Relaxed structures: P42/mnm RuO2(100) on Pa-3 SrN2O6(110)

6 cells of RuO2(100) on 1 of SrN2O6(110), with [01-2] along [001]; the film is strained by +0.9% and −0.7% in the plane and −0.4% along its normal. The learned potential PET-MAD placed the film on the substrate, for up to three pairs of terminations. DFT then relaxed up to 6 Å on each side of the interface, with the rest of the substrate held and the rest of the film rigid, and the same atoms of each slab alone.

The interface (28 N, 156 O, 36 Ru and 14 Sr atoms), relaxed in r2SCAN+rVV10:
234
Lattice="7.684 0 0 0 10.8668 0 0 0 48" pbc="T T F"
O 0.9 1.478 7.396
O 1.014 3.648 7.381
N 0.66 2.595 7.893
O 2.029 6.679 8.23
O 5.483 4.464 8.256
O 7.678 2.624 8.992
O 7.231 8.346 8.988
O 4.092 3.133 9.273
N 5.054 3.917 9.281
Sr 0.042 5.324 9.297
N 2.544 7.091 9.28
O 3.641 7.663 9.301
Sr 0 0.117 9.41
N 6.407 8.258 9.932
O 5.633 4.154 10.396
O 1.929 6.908 10.387
O 6.136 7.158 10.445
O 5.847 9.307 10.368
O 2.186 1.137 10.537
O 2.085 9.839 10.462
N 2.64 0.019 10.88
O 5.924 1.325 10.894
O 1.716 4.021 10.931
O 3.62 10.813 11.632
Sr 3.85 2.792 11.913
Sr 3.814 8.134 11.9
O 7.465 0.32 12.035
N 6.424 1.024 11.998
N 1.194 4.406 12.005
O 0.171 5.118 11.98
O 4.017 5.526 12.242
N 5.035 5.48 12.968
O 5.897 1.418 13.051
O 1.699 4.075 13.097
O 5.612 6.539 13.301
O 1.758 7.095 13.325
O 1.64 9.26 13.301
O 5.477 4.377 13.359
O 2.098 1.304 13.636
O 5.518 9.514 13.587
N 1.195 8.15 13.675
O 0.168 8.102 14.403
Sr 0 0 14.701
N 2.646 1.691 14.701
O 3.674 2.418 14.653
Sr 0 5.433 14.701
O 4.011 8.449 14.75
N 5.037 9.176 14.701
O 7.516 2.765 15
N 6.488 2.717 15.727
O 2.166 1.352 15.815
O 5.586 9.563 15.767
O 2.098 4.368 16.005
O 6.008 1.603 16.066
O 5.94 3.783 16.114
O 2.166 6.548 16.054
O 6.008 6.798 16.304
N 2.646 5.433 16.392
O 1.744 9.454 16.352
O 3.674 5.385 17.119
Sr 3.842 2.717 17.418
N 6.488 6.46 17.418
Sr 3.842 8.15 17.418
N 1.195 9.841 17.418
O 0.168 10.568 17.37
O 7.516 5.732 17.466
O 4.011 0.048 17.717
N 5.037 0 18.444
O 5.94 6.846 18.484
O 1.676 9.502 18.532
O 1.744 1.651 18.722
O 5.586 1.066 18.831
O 1.676 3.831 18.77
O 5.518 9.753 18.782
O 5.518 4.081 19.021
N 1.195 2.717 19.109
O 2.098 6.737 19.069
O 0.168 2.668 19.836
Sr 0 0 20.135
N 5.037 3.743 20.135
Sr 0 5.433 20.135
N 2.646 7.124 20.135
O 3.674 7.852 20.086
O 4.011 3.015 20.183
O 7.516 8.198 20.433
O 5.586 4.129 21.2
O 2.165 6.8 21.241
N 6.488 8.15 21.161
O 2.086 1.093 21.526
O 6.01 7.044 21.487
O 2.019 9.786 21.482
O 5.944 9.206 21.561
O 5.997 1.322 21.764
O 1.812 4.016 21.794
N 2.542 10.851 21.88
O 3.53 10.809 22.646
N 6.362 0.762 22.823
O 0.422 5.319 22.825
O 7.482 0.202 22.888
Sr 3.88 2.676 22.931
N 1.334 4.465 22.858
Sr 3.825 8.169 22.92
O 4.038 5.521 23.078
N 5.117 5.538 23.715
O 5.609 0.759 23.814
O 5.794 4.502 23.817
O 1.769 4.047 23.962
O 5.525 6.6 24.238
O 1.803 9.243 24.376
O 1.994 7.088 24.553
N 1.293 8.129 24.626
O 0.086 8.044 24.935
O 2.253 1.349 25.116
O 7.048 2.538 25.182
O 4.898 9.073 25.196
O 4.901 2.837 25.349
Sr 0.043 5.396 25.542
Sr 7.318 10.714 25.535
N 6.03 2.969 25.776
N 2.481 1.12 26.308
N 5.119 8.505 26.283
O 4.377 7.592 26.691
O 6.207 3.685 26.844
O 1.626 0.361 26.922
O 3.44 1.622 26.902
O 6.15 8.933 26.919
O 1.206 3.221 27.383
O 6.38 1.065 27.5
O 3.758 4.904 27.491
O 6.623 6.318 27.507
O 1.232 8.395 27.537
O 3.879 10.062 27.662
Ru 7.271 2.623 28.394
Ru 4.83 6.233 28.377
Ru 7.27 7.947 28.442
Ru 4.71 0.712 28.497
Ru 2.214 4.414 28.461
Ru 2.185 9.807 28.469
O 5.486 2.41 29.278
O 0.369 4.24 29.3
O 2.962 6.067 29.299
O 5.502 7.837 29.329
O 0.347 9.675 29.264
O 2.939 0.559 29.368
O 0.38 1.517 29.747
O 2.953 3.311 29.791
O 5.503 5.114 29.766
O 0.401 6.935 29.808
O 2.918 8.718 29.821
O 5.523 10.56 29.819
Ru 4.716 3.527 30.642
Ru 7.279 10.774 30.65
Ru 2.127 1.723 30.658
Ru 7.269 5.335 30.656
Ru 2.157 7.144 30.677
Ru 4.709 8.958 30.684
O 1.354 0.122 31.543
O 3.913 1.932 31.541
O 6.475 3.741 31.54
O 1.353 5.546 31.548
O 3.921 7.369 31.568
O 6.484 9.182 31.551
O 6.486 1.029 32.013
O 1.351 2.843 32.011
O 3.92 4.642 32.011
O 6.477 6.455 32.013
O 1.357 8.264 32.023
O 3.918 10.083 32.019
Ru 4.716 0.802 32.896
Ru 7.277 2.608 32.901
Ru 2.156 4.419 32.902
Ru 4.72 6.229 32.902
Ru 7.279 8.043 32.901
Ru 2.155 9.855 32.903
O 2.962 0.567 33.799
O 5.524 2.378 33.799
O 0.401 4.189 33.799
O 2.962 6.001 33.799
O 5.524 7.812 33.799
O 0.401 9.623 33.799
O 0.404 1.469 34.207
O 2.965 3.28 34.207
O 5.527 5.091 34.207
O 0.404 6.903 34.207
O 2.965 8.714 34.207
O 5.527 10.525 34.207
Ru 2.152 1.724 35.119
Ru 4.714 3.535 35.119
Ru 7.275 5.346 35.119
Ru 2.152 7.157 35.119
Ru 4.714 8.968 35.119
Ru 7.275 10.78 35.119
O 1.352 0.138 35.997
O 3.913 1.949 35.997
O 6.475 3.76 35.997
O 1.352 5.572 35.997
O 3.913 7.383 35.997
O 6.475 9.194 35.997
O 6.473 1.041 36.474
O 1.35 2.852 36.474
O 3.912 4.663 36.474
O 6.473 6.474 36.474
O 1.35 8.286 36.474
O 3.912 10.097 36.474
Ru 4.704 0.827 37.358
Ru 7.266 2.638 37.358
Ru 2.143 4.449 37.358
Ru 4.704 6.261 37.358
Ru 7.266 8.072 37.358
Ru 2.143 9.883 37.358
O 2.936 0.612 38.235
O 5.497 2.423 38.235
O 0.374 4.234 38.235
O 2.936 6.046 38.235
O 5.497 7.857 38.235
O 0.374 9.668 38.235
O 0.357 1.544 38.747
O 2.918 3.355 38.747
O 5.48 5.166 38.747
O 0.357 6.977 38.747
O 2.918 8.788 38.747
O 5.48 10.599 38.747
Ru 2.191 1.666 39.602
Ru 4.752 3.477 39.602
Ru 7.313 5.288 39.602
Ru 2.191 7.1 39.602
Ru 4.752 8.911 39.602
Ru 7.313 10.722 39.602
O 1.234 0.306 40.522
O 3.796 2.117 40.522
O 6.357 3.928 40.522
O 1.234 5.739 40.522
O 3.796 7.55 40.522
O 6.357 9.361 40.522

The strained slab of P42/mnm RuO2(100) alone (72 O and 36 Ru atoms), relaxed in r2SCAN+rVV10:
108
Lattice="7.684 0 0 0 10.8668 0 0 0 26.88" pbc="T T F"
O 6.313 1.208 6.921
O 1.191 3.019 6.921
O 3.752 4.83 6.92
O 6.313 6.641 6.92
O 1.191 8.452 6.92
O 3.752 10.263 6.92
Ru 4.717 0.75 7.857
Ru 7.279 2.561 7.857
Ru 2.156 4.372 7.857
Ru 4.718 6.183 7.857
Ru 7.279 7.994 7.857
Ru 2.156 9.805 7.857
O 2.879 0.631 8.705
O 5.44 2.443 8.705
O 0.318 4.254 8.705
O 2.879 6.065 8.705
O 5.44 7.876 8.705
O 0.318 9.687 8.705
O 0.339 1.51 9.229
O 2.9 3.321 9.229
O 5.461 5.132 9.229
O 0.338 6.943 9.229
O 2.9 8.754 9.229
O 5.461 10.565 9.229
Ru 2.11 1.72 10.094
Ru 4.671 3.532 10.093
Ru 7.232 5.343 10.093
Ru 2.109 7.154 10.094
Ru 4.671 8.965 10.094
Ru 7.232 10.776 10.094
O 1.322 0.116 10.972
O 3.884 1.927 10.972
O 6.445 3.739 10.972
O 1.322 5.55 10.972
O 3.883 7.361 10.972
O 6.445 9.172 10.972
O 6.444 1.021 11.452
O 1.322 2.832 11.452
O 3.883 4.643 11.452
O 6.445 6.454 11.452
O 1.322 8.266 11.453
O 3.883 10.077 11.452
Ru 4.682 0.796 12.335
Ru 7.244 2.607 12.335
Ru 2.121 4.418 12.335
Ru 4.682 6.23 12.335
Ru 7.244 8.041 12.335
Ru 2.121 9.852 12.335
O 2.925 0.568 13.233
O 5.487 2.379 13.233
O 0.364 4.19 13.233
O 2.925 6.002 13.233
O 5.487 7.813 13.233
O 0.364 9.624 13.233
O 0.367 1.47 13.641
O 2.929 3.281 13.641
O 5.49 5.092 13.641
O 0.367 6.904 13.641
O 2.929 8.715 13.641
O 5.49 10.526 13.641
Ru 2.116 1.725 14.553
Ru 4.677 3.536 14.553
Ru 7.238 5.347 14.553
Ru 2.116 7.158 14.553
Ru 4.677 8.969 14.553
Ru 7.238 10.78 14.553
O 1.315 0.139 15.431
O 3.876 1.95 15.431
O 6.438 3.761 15.431
O 1.315 5.572 15.431
O 3.876 7.383 15.431
O 6.438 9.195 15.431
O 6.436 1.042 15.908
O 1.314 2.853 15.908
O 3.875 4.664 15.908
O 6.436 6.475 15.908
O 1.314 8.286 15.908
O 3.875 10.098 15.908
Ru 4.668 0.828 16.791
Ru 7.229 2.639 16.791
Ru 2.106 4.45 16.791
Ru 4.668 6.261 16.791
Ru 7.229 8.073 16.791
Ru 2.106 9.884 16.791
O 2.899 0.613 17.668
O 5.46 2.424 17.668
O 0.338 4.235 17.668
O 2.899 6.047 17.668
O 5.46 7.858 17.668
O 0.338 9.669 17.668
O 0.32 1.545 18.181
O 2.882 3.356 18.181
O 5.443 5.167 18.181
O 0.32 6.978 18.181
O 2.882 8.789 18.181
O 5.443 10.6 18.181
Ru 2.154 1.667 19.036
Ru 4.715 3.478 19.036
Ru 7.277 5.289 19.036
Ru 2.154 7.101 19.036
Ru 4.715 8.912 19.036
Ru 7.277 10.723 19.036
O 1.198 0.307 19.956
O 3.759 2.118 19.956
O 6.32 3.929 19.956
O 1.198 5.74 19.956
O 3.759 7.551 19.956
O 6.32 9.362 19.956
